Relaxed surfaces of MgV2O6 (C2/c)

Miller indices refer to the conventional cell with roughly a = 9.8 Å, b = 8.7 Å, c = 5.5 Å, beta = 105.0°. A slab's termination, or an adsorbate's site, needn't be the most stable one. Unless it was free, the lattice is the bulk crystal's, which may come from another functional.

A (100) slab (6 Mg, 36 O and 12 V atoms), relaxed in r2SCAN+U:
54
Lattice="5.7908 0 0 0 8.977 0 0 0 30.6667" pbc="T T F"
O 1.735 0.384 7.224
O 4.63 8.593 7.224
O 5.463 2.207 7.603
O 2.568 6.77 7.603
V 0.105 0.708 7.852
V 3 8.269 7.852
O 0.129 0.425 9.582
O 3.025 8.552 9.582
Mg 4.3 0.577 10.736
Mg 1.405 8.4 10.736
O 2.47 0.77 11.859
O 0.773 4.359 11.887
O 3.668 4.618 11.887
O 5.365 8.207 11.859
O 4.9 2.138 11.95
O 2.005 6.839 11.95
V 5.046 3.683 12.487
V 2.151 5.294 12.487
V 2.458 0.834 13.534
V 5.353 8.143 13.534
O 2.487 2.386 14.048
O 5.383 6.591 14.048
O 1.001 0.015 14.106
O 3.896 8.962 14.106
O 5.022 3.792 14.171
O 2.126 5.185 14.171
Mg 3.23 3.787 15.333
Mg 0.335 5.19 15.333
O 1.438 3.792 16.496
O 4.334 5.185 16.496
O 5.459 0.015 16.561
O 3.973 2.386 16.619
O 1.077 6.591 16.619
O 2.564 8.962 16.561
V 4.002 0.834 17.133
V 1.107 8.143 17.133
V 1.414 3.683 18.18
V 4.309 5.294 18.18
O 1.559 2.138 18.717
O 4.455 6.839 18.717
O 3.99 0.77 18.808
O 5.687 4.359 18.78
O 2.792 4.618 18.78
O 1.095 8.207 18.808
Mg 2.16 0.577 19.931
Mg 5.055 8.4 19.931
O 0.54 0.425 21.084
O 3.435 8.552 21.084
V 0.564 0.708 22.814
V 3.459 8.269 22.814
O 0.997 2.207 23.064
O 3.892 6.77 23.064
O 4.725 0.384 23.442
O 1.83 8.593 23.442
